Relaxed structures from a DFT study of adsorbed atomic Cl on the (0001) surface of Ru (P63/mmc); unreconstructed, on the vicinal (01-19) surface with terraces 10.5 Å wide on average, between A and B steps in turn, one Cl per 8.1 Å of step

They can include metastable forms, forms that only their symmetry keeps from distorting, and reference structures, such as a clean host or a free molecule. Many lattices were held, and may come from another functional.

A slab (1 Cl and 138 Ru atoms), relaxed in PBEsol with the first 69 atoms held:
139
Lattice="8.0601 0 0 4.0301 21.3647 0 0 0 24.2" pbc="T T F"
Ru 2.687 12.112 5.488
Ru 5.373 12.112 5.488
Ru 8.06 12.112 5.488
Ru 1.343 1.81 5.565
Ru 4.03 1.81 5.565
Ru 6.717 1.81 5.565
Ru 4.03 14.392 5.949
Ru 6.717 14.392 5.949
Ru 9.403 14.392 5.949
Ru 2.687 4.09 6.026
Ru 5.373 4.09 6.026
Ru 8.06 4.09 6.026
Ru 5.373 16.673 6.41
Ru 8.06 16.673 6.41
Ru 10.747 16.673 6.41
Ru 1.343 6.371 6.487
Ru 4.03 6.371 6.487
Ru 6.717 6.371 6.487
Ru 2.687 8.651 6.949
Ru 5.373 8.651 6.949
Ru 8.06 8.651 6.949
Ru 4.03 18.954 6.872
Ru 6.717 18.954 6.872
Ru 9.403 18.954 6.872
Ru 5.373 21.234 7.333
Ru 8.06 21.234 7.333
Ru 10.747 21.234 7.333
Ru 4.03 10.932 7.41
Ru 6.717 10.932 7.41
Ru 9.403 10.932 7.41
Ru 2.687 2.15 7.794
Ru 5.373 2.15 7.794
Ru 8.06 2.15 7.794
Ru 2.687 13.213 7.871
Ru 5.373 13.213 7.871
Ru 8.06 13.213 7.871
Ru 1.343 4.431 8.255
Ru 4.03 4.431 8.255
Ru 6.717 4.431 8.255
Ru 4.03 15.493 8.332
Ru 6.717 15.493 8.332
Ru 9.403 15.493 8.332
Ru 2.687 6.711 8.717
Ru 5.373 6.711 8.717
Ru 8.06 6.711 8.717
Ru 5.373 17.774 8.793
Ru 8.06 17.774 8.793
Ru 10.747 17.774 8.793
Ru 4.03 8.992 9.178
Ru 6.717 8.992 9.178
Ru 9.403 8.992 9.178
Ru 4.03 20.054 9.255
Ru 6.717 20.054 9.255
Ru 9.403 20.054 9.255
Ru 2.687 11.272 9.639
Ru 5.373 11.272 9.639
Ru 8.06 11.272 9.639
Ru 1.343 0.97 9.716
Ru 4.03 0.97 9.716
Ru 6.717 0.97 9.716
Ru 4.03 13.553 10.1
Ru 6.717 13.553 10.1
Ru 9.403 13.553 10.1
Ru 2.687 3.251 10.177
Ru 5.373 3.251 10.177
Ru 8.06 3.251 10.177
Ru 5.373 15.834 10.562
Ru 8.06 15.834 10.562
Ru 10.747 15.834 10.562
Ru 1.343 5.53 10.637
Ru 4.03 5.53 10.637
Ru 6.717 5.53 10.637
Ru 4.027 18.116 11
Ru 6.72 18.116 11
Ru 9.403 18.12 11.014
Ru 2.686 7.82 11.093
Ru 5.373 7.821 11.092
Ru 8.061 7.82 11.093
Ru 5.373 20.414 11.494
Ru 8.058 20.414 11.503
Ru 10.749 20.414 11.503
Ru 4.029 10.113 11.558
Ru 6.717 10.113 11.558
Ru 9.403 10.113 11.559
Ru 2.69 1.31 11.969
Ru 5.373 1.314 11.961
Ru 8.057 1.31 11.969
Ru 2.686 12.377 12.036
Ru 5.373 12.376 12.037
Ru 8.06 12.377 12.036
Ru 1.343 3.587 12.426
Ru 4.03 3.584 12.427
Ru 6.717 3.584 12.427
Ru 4.027 14.652 12.513
Ru 6.72 14.652 12.513
Ru 9.403 14.65 12.508
Ru 2.686 5.862 12.876
Ru 5.373 5.863 12.876
Ru 8.06 5.862 12.876
Ru 5.373 16.926 12.951
Ru 8.066 16.921 12.952
Ru 10.741 16.921 12.952
Ru 4.031 8.139 13.32
Ru 6.716 8.139 13.32
Ru 9.403 8.137 13.322
Ru 4.047 19.213 13.381
Ru 6.7 19.213 13.381
Ru 9.403 19.216 13.377
Ru 2.688 10.463 13.824
Ru 5.373 10.457 13.822
Ru 8.058 10.463 13.824
Ru 1.343 0.157 13.881
Ru 4.023 0.159 13.893
Ru 6.723 0.159 13.893
Ru 4.027 12.732 14.201
Ru 6.72 12.732 14.201
Ru 9.403 12.736 14.208
Ru 2.689 2.428 14.273
Ru 5.373 2.421 14.277
Ru 8.058 2.428 14.273
Ru 5.373 15 14.648
Ru 8.055 14.984 14.644
Ru 10.752 14.984 14.644
Ru 1.343 4.693 14.727
Ru 4.031 4.691 14.726
Ru 6.716 4.691 14.726
Ru 4.059 17.29 15.079
Ru 6.688 17.29 15.079
Ru 9.403 17.314 15.113
Ru 2.687 7.008 15.162
Ru 5.373 7.007 15.162
Ru 8.06 7.008 15.162
Ru 5.373 19.457 15.491
Ru 8.037 19.526 15.503
Ru 10.77 19.526 15.503
Ru 4.03 9.164 15.584
Ru 6.717 9.164 15.584
Ru 9.403 9.168 15.584
Cl 9.403 18.61 17.27

A slab (1 Cl and 138 Ru atoms), relaxed in PBEsol with the first 69 atoms held:
139
Lattice="8.0601 0 0 4.0301 21.3647 0 0 0 24.2" pbc="T T F"
Ru 2.687 12.112 5.488
Ru 5.373 12.112 5.488
Ru 8.06 12.112 5.488
Ru 1.343 1.81 5.565
Ru 4.03 1.81 5.565
Ru 6.717 1.81 5.565
Ru 4.03 14.392 5.949
Ru 6.717 14.392 5.949
Ru 9.403 14.392 5.949
Ru 2.687 4.09 6.026
Ru 5.373 4.09 6.026
Ru 8.06 4.09 6.026
Ru 5.373 16.673 6.41
Ru 8.06 16.673 6.41
Ru 10.747 16.673 6.41
Ru 1.343 6.371 6.487
Ru 4.03 6.371 6.487
Ru 6.717 6.371 6.487
Ru 2.687 8.651 6.949
Ru 5.373 8.651 6.949
Ru 8.06 8.651 6.949
Ru 4.03 18.954 6.872
Ru 6.717 18.954 6.872
Ru 9.403 18.954 6.872
Ru 5.373 21.234 7.333
Ru 8.06 21.234 7.333
Ru 10.747 21.234 7.333
Ru 4.03 10.932 7.41
Ru 6.717 10.932 7.41
Ru 9.403 10.932 7.41
Ru 2.687 2.15 7.794
Ru 5.373 2.15 7.794
Ru 8.06 2.15 7.794
Ru 2.687 13.213 7.871
Ru 5.373 13.213 7.871
Ru 8.06 13.213 7.871
Ru 1.343 4.431 8.255
Ru 4.03 4.431 8.255
Ru 6.717 4.431 8.255
Ru 4.03 15.493 8.332
Ru 6.717 15.493 8.332
Ru 9.403 15.493 8.332
Ru 2.687 6.711 8.717
Ru 5.373 6.711 8.717
Ru 8.06 6.711 8.717
Ru 5.373 17.774 8.793
Ru 8.06 17.774 8.793
Ru 10.747 17.774 8.793
Ru 4.03 8.992 9.178
Ru 6.717 8.992 9.178
Ru 9.403 8.992 9.178
Ru 4.03 20.054 9.255
Ru 6.717 20.054 9.255
Ru 9.403 20.054 9.255
Ru 2.687 11.272 9.639
Ru 5.373 11.272 9.639
Ru 8.06 11.272 9.639
Ru 1.343 0.97 9.716
Ru 4.03 0.97 9.716
Ru 6.717 0.97 9.716
Ru 4.03 13.553 10.1
Ru 6.717 13.553 10.1
Ru 9.403 13.553 10.1
Ru 2.687 3.251 10.177
Ru 5.373 3.251 10.177
Ru 8.06 3.251 10.177
Ru 5.373 15.834 10.562
Ru 8.06 15.834 10.562
Ru 10.747 15.834 10.562
Ru 1.344 5.531 10.637
Ru 4.03 5.532 10.636
Ru 6.716 5.531 10.637
Ru 4.03 18.119 11.02
Ru 6.715 18.125 11.014
Ru 9.405 18.125 11.014
Ru 2.686 7.82 11.092
Ru 5.374 7.82 11.092
Ru 8.06 7.823 11.092
Ru 5.373 20.409 11.497
Ru 8.06 20.427 11.479
Ru 10.747 20.409 11.497
Ru 4.03 10.113 11.559
Ru 6.716 10.116 11.557
Ru 9.404 10.116 11.557
Ru 2.686 1.314 11.971
Ru 5.374 1.314 11.971
Ru 8.06 1.312 11.972
Ru 2.689 12.379 12.036
Ru 5.371 12.379 12.036
Ru 8.06 12.378 12.034
Ru 1.341 3.588 12.425
Ru 4.03 3.586 12.424
Ru 6.719 3.588 12.425
Ru 4.03 14.653 12.511
Ru 6.72 14.653 12.512
Ru 9.401 14.653 12.512
Ru 2.686 5.865 12.874
Ru 5.374 5.865 12.874
Ru 8.06 5.867 12.875
Ru 5.379 16.928 12.945
Ru 10.742 16.928 12.945
Ru 8.06 16.929 12.953
Ru 4.03 8.138 13.319
Ru 6.717 8.142 13.321
Ru 9.404 8.142 13.321
Ru 4.03 19.203 13.421
Ru 6.722 19.22 13.401
Ru 9.399 19.22 13.401
Ru 2.687 10.462 13.822
Ru 5.373 10.462 13.822
Ru 8.06 10.467 13.825
Ru 1.347 0.155 13.864
Ru 4.03 0.162 13.874
Ru 6.713 0.155 13.864
Ru 4.03 12.743 14.205
Ru 6.721 12.735 14.204
Ru 9.399 12.735 14.204
Ru 2.685 2.432 14.27
Ru 5.376 2.432 14.27
Ru 8.06 2.431 14.273
Ru 5.374 14.992 14.646
Ru 8.06 14.972 14.645
Ru 10.746 14.992 14.646
Ru 1.34 4.693 14.726
Ru 4.03 4.694 14.723
Ru 6.72 4.693 14.726
Ru 4.03 17.248 15.088
Ru 6.713 17.332 15.101
Ru 9.407 17.332 15.101
Ru 2.687 7.01 15.161
Ru 5.373 7.01 15.161
Ru 8.06 7.013 15.161
Ru 8.06 19.484 15.506
Ru 4.03 9.166 15.581
Ru 6.717 9.169 15.584
Ru 9.403 9.169 15.584
Ru 5.36 19.445 15.555
Ru 10.76 19.445 15.555
Cl 4.03 20.064 17.397

A slab (1 Cl and 138 Ru atoms), relaxed in PBEsol with the first 69 atoms held:
139
Lattice="8.0601 0 0 4.0301 21.3647 0 0 0 24.2" pbc="T T F"
Ru 2.687 12.112 5.488
Ru 5.373 12.112 5.488
Ru 8.06 12.112 5.488
Ru 1.343 1.81 5.565
Ru 4.03 1.81 5.565
Ru 6.717 1.81 5.565
Ru 4.03 14.392 5.949
Ru 6.717 14.392 5.949
Ru 9.403 14.392 5.949
Ru 2.687 4.09 6.026
Ru 5.373 4.09 6.026
Ru 8.06 4.09 6.026
Ru 5.373 16.673 6.41
Ru 8.06 16.673 6.41
Ru 10.747 16.673 6.41
Ru 1.343 6.371 6.487
Ru 4.03 6.371 6.487
Ru 6.717 6.371 6.487
Ru 2.687 8.651 6.949
Ru 5.373 8.651 6.949
Ru 8.06 8.651 6.949
Ru 4.03 18.954 6.872
Ru 6.717 18.954 6.872
Ru 9.403 18.954 6.872
Ru 5.373 21.234 7.333
Ru 8.06 21.234 7.333
Ru 10.747 21.234 7.333
Ru 4.03 10.932 7.41
Ru 6.717 10.932 7.41
Ru 9.403 10.932 7.41
Ru 2.687 2.15 7.794
Ru 5.373 2.15 7.794
Ru 8.06 2.15 7.794
Ru 2.687 13.213 7.871
Ru 5.373 13.213 7.871
Ru 8.06 13.213 7.871
Ru 1.343 4.431 8.255
Ru 4.03 4.431 8.255
Ru 6.717 4.431 8.255
Ru 4.03 15.493 8.332
Ru 6.717 15.493 8.332
Ru 9.403 15.493 8.332
Ru 2.687 6.711 8.717
Ru 5.373 6.711 8.717
Ru 8.06 6.711 8.717
Ru 5.373 17.774 8.793
Ru 8.06 17.774 8.793
Ru 10.747 17.774 8.793
Ru 4.03 8.992 9.178
Ru 6.717 8.992 9.178
Ru 9.403 8.992 9.178
Ru 4.03 20.054 9.255
Ru 6.717 20.054 9.255
Ru 9.403 20.054 9.255
Ru 2.687 11.272 9.639
Ru 5.373 11.272 9.639
Ru 8.06 11.272 9.639
Ru 1.343 0.97 9.716
Ru 4.03 0.97 9.716
Ru 6.717 0.97 9.716
Ru 4.03 13.553 10.1
Ru 6.717 13.553 10.1
Ru 9.403 13.553 10.1
Ru 2.687 3.251 10.177
Ru 5.373 3.251 10.177
Ru 8.06 3.251 10.177
Ru 5.373 15.834 10.562
Ru 8.06 15.834 10.562
Ru 10.747 15.834 10.562
Ru 1.344 5.531 10.637
Ru 4.029 5.531 10.637
Ru 6.717 5.53 10.637
Ru 4.029 18.125 11.019
Ru 6.717 18.125 11.012
Ru 9.404 18.125 11.019
Ru 2.687 7.819 11.093
Ru 5.373 7.822 11.092
Ru 8.06 7.822 11.092
Ru 5.374 20.418 11.488
Ru 8.059 20.418 11.488
Ru 10.747 20.408 11.5
Ru 4.029 10.114 11.559
Ru 6.717 10.115 11.557
Ru 9.404 10.114 11.559
Ru 2.687 1.311 11.971
Ru 5.372 1.313 11.973
Ru 8.061 1.313 11.973
Ru 2.687 12.379 12.035
Ru 5.372 12.378 12.034
Ru 8.061 12.378 12.034
Ru 1.342 3.587 12.425
Ru 4.031 3.587 12.425
Ru 6.717 3.587 12.426
Ru 4.031 14.652 12.51
Ru 6.717 14.656 12.509
Ru 9.403 14.652 12.51
Ru 2.687 5.866 12.875
Ru 5.374 5.865 12.876
Ru 8.059 5.865 12.876
Ru 5.373 16.927 12.945
Ru 8.061 16.927 12.945
Ru 10.747 16.928 12.942
Ru 4.03 8.14 13.32
Ru 6.717 8.142 13.32
Ru 9.403 8.14 13.32
Ru 4.029 19.209 13.415
Ru 6.717 19.221 13.41
Ru 9.404 19.209 13.415
Ru 2.687 10.463 13.822
Ru 5.373 10.464 13.824
Ru 8.06 10.464 13.824
Ru 6.717 0.147 13.864
Ru 1.344 0.16 13.872
Ru 4.029 0.16 13.872
Ru 4.029 12.74 14.204
Ru 6.717 12.738 14.201
Ru 9.404 12.74 14.204
Ru 2.687 2.429 14.271
Ru 5.371 2.432 14.272
Ru 8.063 2.432 14.272
Ru 5.377 14.983 14.643
Ru 8.057 14.983 14.643
Ru 10.747 14.987 14.646
Ru 1.342 4.694 14.724
Ru 4.031 4.694 14.724
Ru 6.717 4.689 14.728
Ru 4.036 17.296 15.096
Ru 6.717 17.31 15.094
Ru 9.398 17.296 15.096
Ru 2.687 7.011 15.163
Ru 5.373 7.011 15.161
Ru 8.06 7.011 15.161
Ru 5.389 19.463 15.518
Ru 8.045 19.463 15.518
Ru 4.03 9.168 15.583
Ru 6.717 9.168 15.583
Ru 9.403 9.168 15.583
Ru 10.747 19.417 15.56
Cl 10.747 20.244 17.627

A slab (1 Cl and 138 Ru atoms), relaxed in PBEsol with the first 69 atoms held:
139
Lattice="8.0601 0 0 4.0301 21.3647 0 0 0 24.2" pbc="T T F"
Ru 2.687 12.112 5.488
Ru 5.373 12.112 5.488
Ru 8.06 12.112 5.488
Ru 1.343 1.81 5.565
Ru 4.03 1.81 5.565
Ru 6.717 1.81 5.565
Ru 4.03 14.392 5.949
Ru 6.717 14.392 5.949
Ru 9.403 14.392 5.949
Ru 2.687 4.09 6.026
Ru 5.373 4.09 6.026
Ru 8.06 4.09 6.026
Ru 5.373 16.673 6.41
Ru 8.06 16.673 6.41
Ru 10.747 16.673 6.41
Ru 1.343 6.371 6.487
Ru 4.03 6.371 6.487
Ru 6.717 6.371 6.487
Ru 2.687 8.651 6.949
Ru 5.373 8.651 6.949
Ru 8.06 8.651 6.949
Ru 4.03 18.954 6.872
Ru 6.717 18.954 6.872
Ru 9.403 18.954 6.872
Ru 5.373 21.234 7.333
Ru 8.06 21.234 7.333
Ru 10.747 21.234 7.333
Ru 4.03 10.932 7.41
Ru 6.717 10.932 7.41
Ru 9.403 10.932 7.41
Ru 2.687 2.15 7.794
Ru 5.373 2.15 7.794
Ru 8.06 2.15 7.794
Ru 2.687 13.213 7.871
Ru 5.373 13.213 7.871
Ru 8.06 13.213 7.871
Ru 1.343 4.431 8.255
Ru 4.03 4.431 8.255
Ru 6.717 4.431 8.255
Ru 4.03 15.493 8.332
Ru 6.717 15.493 8.332
Ru 9.403 15.493 8.332
Ru 2.687 6.711 8.717
Ru 5.373 6.711 8.717
Ru 8.06 6.711 8.717
Ru 5.373 17.774 8.793
Ru 8.06 17.774 8.793
Ru 10.747 17.774 8.793
Ru 4.03 8.992 9.178
Ru 6.717 8.992 9.178
Ru 9.403 8.992 9.178
Ru 4.03 20.054 9.255
Ru 6.717 20.054 9.255
Ru 9.403 20.054 9.255
Ru 2.687 11.272 9.639
Ru 5.373 11.272 9.639
Ru 8.06 11.272 9.639
Ru 1.343 0.97 9.716
Ru 4.03 0.97 9.716
Ru 6.717 0.97 9.716
Ru 4.03 13.553 10.1
Ru 6.717 13.553 10.1
Ru 9.403 13.553 10.1
Ru 2.687 3.251 10.177
Ru 5.373 3.251 10.177
Ru 8.06 3.251 10.177
Ru 5.373 15.834 10.562
Ru 8.06 15.834 10.562
Ru 10.747 15.834 10.562
Ru 1.342 5.532 10.645
Ru 4.032 5.532 10.645
Ru 6.717 5.532 10.634
Ru 4.029 18.119 11.009
Ru 6.717 18.121 11.009
Ru 9.405 18.119 11.009
Ru 2.687 7.821 11.096
Ru 5.372 7.822 11.09
Ru 8.061 7.822 11.09
Ru 5.373 20.417 11.496
Ru 8.061 20.417 11.496
Ru 10.747 20.408 11.493
Ru 4.03 10.116 11.556
Ru 6.717 10.118 11.554
Ru 9.403 10.116 11.556
Ru 2.687 1.301 11.972
Ru 5.37 1.312 11.967
Ru 8.064 1.312 11.967
Ru 2.687 12.384 12.035
Ru 5.372 12.382 12.034
Ru 8.061 12.382 12.034
Ru 1.338 3.588 12.424
Ru 4.036 3.588 12.424
Ru 6.717 3.591 12.43
Ru 4.03 14.654 12.512
Ru 6.717 14.656 12.512
Ru 9.404 14.654 12.512
Ru 2.687 5.879 12.878
Ru 5.384 5.874 12.886
Ru 8.049 5.874 12.886
Ru 5.373 16.926 12.941
Ru 8.061 16.926 12.941
Ru 10.747 16.925 12.943
Ru 4.032 8.146 13.321
Ru 9.402 8.146 13.321
Ru 6.717 8.15 13.321
Ru 4.034 19.21 13.395
Ru 6.717 19.213 13.397
Ru 9.4 19.21 13.395
Ru 2.687 10.475 13.82
Ru 5.375 10.474 13.82
Ru 8.058 10.474 13.82
Ru 1.339 0.147 13.873
Ru 4.034 0.147 13.873
Ru 6.717 0.163 13.885
Ru 4.031 12.739 14.204
Ru 6.717 12.742 14.202
Ru 9.402 12.739 14.204
Ru 2.687 2.427 14.279
Ru 5.409 2.411 14.265
Ru 8.025 2.411 14.265
Ru 5.374 14.996 14.647
Ru 8.059 14.996 14.647
Ru 1.334 4.697 14.737
Ru 4.04 4.697 14.737
Ru 6.717 4.694 14.724
Ru 10.747 14.995 14.651
Ru 4.028 17.306 15.097
Ru 6.717 17.305 15.095
Ru 9.405 17.306 15.097
Ru 5.377 7.037 15.163
Ru 8.056 7.037 15.163
Ru 2.687 7.058 15.165
Ru 5.373 19.458 15.5
Ru 8.061 19.458 15.5
Ru 10.747 19.464 15.496
Ru 4.034 9.189 15.581
Ru 6.717 9.185 15.585
Ru 9.4 9.189 15.581
Cl 2.687 3.595 16.433

A slab (1 Cl and 138 Ru atoms), relaxed in PBEsol with the first 69 atoms held:
139
Lattice="8.0601 0 0 4.0301 21.3647 0 0 0 24.2" pbc="T T F"
Ru 2.687 12.112 5.488
Ru 5.373 12.112 5.488
Ru 8.06 12.112 5.488
Ru 1.343 1.81 5.565
Ru 4.03 1.81 5.565
Ru 6.717 1.81 5.565
Ru 4.03 14.392 5.949
Ru 6.717 14.392 5.949
Ru 9.403 14.392 5.949
Ru 2.687 4.09 6.026
Ru 5.373 4.09 6.026
Ru 8.06 4.09 6.026
Ru 5.373 16.673 6.41
Ru 8.06 16.673 6.41
Ru 10.747 16.673 6.41
Ru 1.343 6.371 6.487
Ru 4.03 6.371 6.487
Ru 6.717 6.371 6.487
Ru 2.687 8.651 6.949
Ru 5.373 8.651 6.949
Ru 8.06 8.651 6.949
Ru 4.03 18.954 6.872
Ru 6.717 18.954 6.872
Ru 9.403 18.954 6.872
Ru 5.373 21.234 7.333
Ru 8.06 21.234 7.333
Ru 10.747 21.234 7.333
Ru 4.03 10.932 7.41
Ru 6.717 10.932 7.41
Ru 9.403 10.932 7.41
Ru 2.687 2.15 7.794
Ru 5.373 2.15 7.794
Ru 8.06 2.15 7.794
Ru 2.687 13.213 7.871
Ru 5.373 13.213 7.871
Ru 8.06 13.213 7.871
Ru 1.343 4.431 8.255
Ru 4.03 4.431 8.255
Ru 6.717 4.431 8.255
Ru 4.03 15.493 8.332
Ru 6.717 15.493 8.332
Ru 9.403 15.493 8.332
Ru 2.687 6.711 8.717
Ru 5.373 6.711 8.717
Ru 8.06 6.711 8.717
Ru 5.373 17.774 8.793
Ru 8.06 17.774 8.793
Ru 10.747 17.774 8.793
Ru 4.03 8.992 9.178
Ru 6.717 8.992 9.178
Ru 9.403 8.992 9.178
Ru 4.03 20.054 9.255
Ru 6.717 20.054 9.255
Ru 9.403 20.054 9.255
Ru 2.687 11.272 9.639
Ru 5.373 11.272 9.639
Ru 8.06 11.272 9.639
Ru 1.343 0.97 9.716
Ru 4.03 0.97 9.716
Ru 6.717 0.97 9.716
Ru 4.03 13.553 10.1
Ru 6.717 13.553 10.1
Ru 9.403 13.553 10.1
Ru 2.687 3.251 10.177
Ru 5.373 3.251 10.177
Ru 8.06 3.251 10.177
Ru 5.373 15.834 10.562
Ru 8.06 15.834 10.562
Ru 10.747 15.834 10.562
Ru 1.344 5.531 10.635
Ru 4.029 5.531 10.635
Ru 6.717 5.529 10.636
Ru 4.029 18.12 11.009
Ru 6.717 18.122 11.009
Ru 9.404 18.12 11.009
Ru 2.687 7.821 11.086
Ru 5.37 7.824 11.097
Ru 8.064 7.824 11.097
Ru 5.374 20.417 11.495
Ru 8.059 20.417 11.495
Ru 10.747 20.412 11.493
Ru 4.033 10.114 11.565
Ru 6.717 10.12 11.56
Ru 9.401 10.114 11.565
Ru 2.687 1.314 11.969
Ru 5.373 1.313 11.963
Ru 8.061 1.313 11.963
Ru 2.687 12.382 12.04
Ru 5.374 12.38 12.039
Ru 8.06 12.38 12.039
Ru 1.346 3.588 12.426
Ru 4.028 3.588 12.426
Ru 6.717 3.588 12.431
Ru 4.03 14.652 12.514
Ru 6.717 14.656 12.511
Ru 9.404 14.652 12.514
Ru 2.687 5.871 12.886
Ru 5.377 5.869 12.875
Ru 8.057 5.869 12.875
Ru 5.373 16.929 12.942
Ru 8.06 16.929 12.942
Ru 10.747 16.928 12.945
Ru 4.037 8.142 13.313
Ru 6.717 8.143 13.309
Ru 9.397 8.142 13.313
Ru 4.031 19.213 13.394
Ru 6.717 19.215 13.394
Ru 9.402 19.213 13.394
Ru 2.687 10.46 13.799
Ru 5.376 10.462 13.84
Ru 8.058 10.462 13.84
Ru 1.343 0.163 13.881
Ru 4.031 0.163 13.881
Ru 6.717 0.165 13.882
Ru 4.031 12.738 14.205
Ru 9.402 12.738 14.205
Ru 6.717 12.751 14.21
Ru 2.687 2.434 14.271
Ru 5.377 2.421 14.271
Ru 8.057 2.421 14.271
Ru 5.374 14.995 14.647
Ru 8.059 14.995 14.647
Ru 1.341 4.702 14.726
Ru 4.033 4.702 14.726
Ru 6.717 4.689 14.723
Ru 10.747 14.995 14.651
Ru 2.687 6.968 15.147
Ru 4.03 17.31 15.097
Ru 6.717 17.312 15.095
Ru 9.404 17.31 15.097
Ru 5.371 7.015 15.159
Ru 8.063 7.015 15.159
Ru 5.374 19.467 15.497
Ru 8.06 19.467 15.497
Ru 10.747 19.468 15.495
Ru 4.066 9.202 15.624
Ru 6.717 9.159 15.573
Ru 9.368 9.202 15.624
Cl 2.687 9.306 17.532
